Relaxed surfaces of LiIn2GaSe2As2 (P-4m2)

Miller indices refer to the conventional cell with roughly a = 4.2 Å, c = 11.8 Å. A slab's termination, or an adsorbate's site, needn't be the most stable one. Unless it was free, the lattice is the bulk crystal's, which may come from another functional.

A (001) slab (2 As, 1 Ga, 2 In, 1 Li and 2 Se atoms), relaxed in r2SCAN+rVV10 with the first 4 atoms held:
8
Lattice="4.1399 0 0 0 4.1399 0 0 0 24.802" pbc="T T F"
In 2.07 2.07 10.176
As 2.07 0 11.762
Ga 0 0 13.117
As 0 2.07 14.471
Li 0 0 7.354
Se 0 2.07 8.465
In 2.07 2.07 16.143
Se 2.07 0 17.634

A (114) slab (10 As, 5 Ga, 10 In, 5 Li and 10 Se atoms), relaxed in r2SCAN+rVV10:
40
Lattice="5.8547 0 0 0 16.69 0 0 0 22.8697" pbc="T T F"
As 1.554 4.176 6.986
Se 1.591 8.448 6.984
Se 1.366 12.745 7.088
As 1.178 0.367 7.16
Li 2.741 10.58 7.362
In 2.742 6.377 7.694
In 2.502 14.946 7.735
Ga 2.61 2.21 7.847
Li 0.248 8.538 9.095
Se 4.457 10.508 9.181
In 0.19 4.289 9.251
In 0.013 12.66 9.315
Ga 0.057 0.165 9.366
As 4.486 2.162 9.38
Se 4.647 6.477 9.421
As 4.434 14.858 9.456
Se 1.533 8.447 11.345
In 2.998 10.576 11.334
As 1.506 0.086 11.398
Li 3.115 6.421 11.435
Ga 2.952 14.766 11.435
In 2.998 2.266 11.536
Se 1.533 4.396 11.525
As 1.506 12.756 11.472
Se 4.647 6.365 13.449
As 4.434 14.675 13.414
As 4.486 10.681 13.49
Ga 0.057 12.678 13.504
In 0.013 0.182 13.555
In 0.19 8.553 13.619
Se 4.457 2.334 13.689
Li 0.248 4.304 13.775
Ga 2.61 10.632 15.023
In 2.502 14.586 15.134
In 2.742 6.466 15.175
Li 2.741 2.262 15.508
As 1.178 12.475 15.71
Se 1.366 0.097 15.781
Se 1.591 4.394 15.886
As 1.554 8.666 15.884
